Relaxed structures: Fm-3m Au(111) on Ibam SiSe2(100)

8 cells of Au(111) on 1 of SiSe2(100), with [10-1] along [001]; the film is strained by +0.6% and −4.3% in the plane and +2.5% along its normal. The learned potential PET-MAD placed the film on the substrate, for up to three pairs of terminations. DFT then relaxed up to 6 Å on each side of the interface, with the rest of the substrate held and the rest of the film rigid, and the same atoms of each slab alone.

The interface (Au40Se24Si12), relaxed in r2SCAN+rVV10:
76
Lattice="5.8508 0 0 0 9.6415 0 0 0 43.2" pbc="T T F"
Se 0.01 3.614 6.56
Se 2.932 6.03 6.577
Si 1.473 4.811 7.834
Si 4.398 4.814 7.832
Se 2.938 3.582 9.078
Se 0.011 6.028 9.091
Se 5.849 1.191 9.63
Se 2.924 8.455 9.626
Si 1.462 0.001 10.913
Si 4.387 0 10.913
Se 2.925 1.196 12.19
Se 0 8.445 12.19
Se 0 3.625 12.628
Se 2.925 6.017 12.628
Si 1.463 4.821 13.911
Si 4.388 4.821 13.911
Se 2.925 3.625 15.193
Se 0 6.017 15.193
Se 0 1.196 15.632
Se 2.925 8.445 15.632
Si 1.463 0 16.915
Si 4.388 0 16.915
Se 2.925 1.196 18.197
Se 0 8.445 18.197
Se 0 3.625 18.636
Se 2.925 6.017 18.636
Si 1.461 4.823 19.918
Si 4.386 4.819 19.918
Se 2.922 3.642 21.214
Se 5.847 6 21.213
Se 5.798 1.267 21.607
Se 2.872 8.394 21.605
Si 1.408 0.006 22.827
Si 4.334 0.009 22.826
Se 2.87 1.257 24.083
Se 5.795 8.403 24.083
Au 2.86 0.142 26.825
Au 5.786 0.153 26.832
Au 1.378 2.58 26.833
Au 4.342 2.58 26.833
Au 2.861 4.951 26.785
Au 5.785 4.984 26.79
Au 1.419 7.356 26.839
Au 4.302 7.357 26.839
Au 1.396 0.848 29.277
Au 4.323 0.848 29.278
Au 2.859 3.258 29.28
Au 5.785 3.262 29.305
Au 1.396 5.665 29.284
Au 4.322 5.665 29.284
Au 2.859 8.086 29.29
Au 5.785 8.075 29.284
Au 2.859 1.508 31.692
Au 5.785 1.508 31.692
Au 1.397 3.919 31.692
Au 4.322 3.919 31.692
Au 2.859 6.329 31.692
Au 5.785 6.329 31.692
Au 1.397 8.74 31.692
Au 4.322 8.74 31.692
Au 1.398 2.307 34.127
Au 4.324 2.307 34.127
Au 2.861 4.717 34.127
Au 5.786 4.717 34.127
Au 1.398 7.128 34.127
Au 4.324 7.128 34.127
Au 2.861 9.538 34.127
Au 5.786 9.538 34.127
Au 1.399 0.696 36.628
Au 4.325 0.696 36.628
Au 2.862 3.106 36.628
Au 5.787 3.106 36.628
Au 1.399 5.516 36.628
Au 4.325 5.516 36.628
Au 2.862 7.927 36.628
Au 5.787 7.927 36.628

The strained slab of Fm-3m Au(111) alone (Au40), relaxed in r2SCAN+rVV10:
40
Lattice="5.8508 0 0 0 9.6415 0 0 0 23.04" pbc="T T F"
Au 2.845 0.217 6.649
Au 5.771 0.217 6.649
Au 1.382 2.627 6.649
Au 4.308 2.628 6.649
Au 2.845 5.038 6.649
Au 5.771 5.038 6.649
Au 1.383 7.448 6.649
Au 4.308 7.448 6.649
Au 1.388 0.968 9.119
Au 4.314 0.968 9.119
Au 2.851 3.378 9.119
Au 5.777 3.378 9.119
Au 1.388 5.788 9.119
Au 4.313 5.788 9.119
Au 2.851 8.199 9.119
Au 5.776 8.199 9.119
Au 2.857 1.708 11.523
Au 5.782 1.708 11.523
Au 1.394 4.119 11.523
Au 4.319 4.119 11.523
Au 2.857 6.529 11.523
Au 5.782 6.529 11.523
Au 1.394 8.94 11.523
Au 4.319 8.94 11.523
Au 2.858 0.097 13.958
Au 5.784 0.097 13.958
Au 1.395 2.507 13.958
Au 4.321 2.507 13.958
Au 2.858 4.918 13.958
Au 5.784 4.918 13.958
Au 1.395 7.328 13.958
Au 4.321 7.328 13.958
Au 1.397 0.896 16.458
Au 4.322 0.896 16.458
Au 2.859 3.306 16.458
Au 5.785 3.306 16.458
Au 1.397 5.716 16.458
Au 4.322 5.716 16.458
Au 2.859 8.127 16.458
Au 5.785 8.127 16.458
